Relaxed surfaces of Y3InC2 (Cmcm)

Miller indices refer to the conventional cell with roughly a = 3.6 Å, b = 12.3 Å, c = 11.7 Å. A slab's termination, or an adsorbate's site, needn't be the most stable one. Unless it was free, the lattice is the bulk crystal's, which may come from another functional.

A (021) slab (8 C, 4 In and 12 Y atoms), relaxed in r2SCAN with the first 8 atoms held:
24
Lattice="3.6991 0 0 1.8496 12.9437 0 0 0 26.295" pbc="T T F"
C 3.699 1.544 11.479
C 3.699 0.726 12.538
In 3.699 4.945 13.044
Y 3.699 8.784 13.139
Y 1.85 2.321 13.156
Y 1.85 12.054 14.192
C 1.85 9.795 14.686
C 1.85 8.463 14.819
Y 1.85 6.026 7.751
Y 3.699 9.1 8.795
C 3.699 6.926 9.135
C 3.699 5.552 9.336
Y 3.699 3.363 10.016
Y 1.85 6.507 10.901
Y 3.699 12.837 10.945
In 1.85 10.249 11.04
Y 1.85 6.179 15.308
In 1.85 0.289 16.359
Y 3.699 9.689 16.375
Y 3.699 2.947 16.527
C 1.85 4.649 17.085
C 1.85 3.808 18.125
In 1.85 7.986 18.381
Y 3.699 5.445 18.632
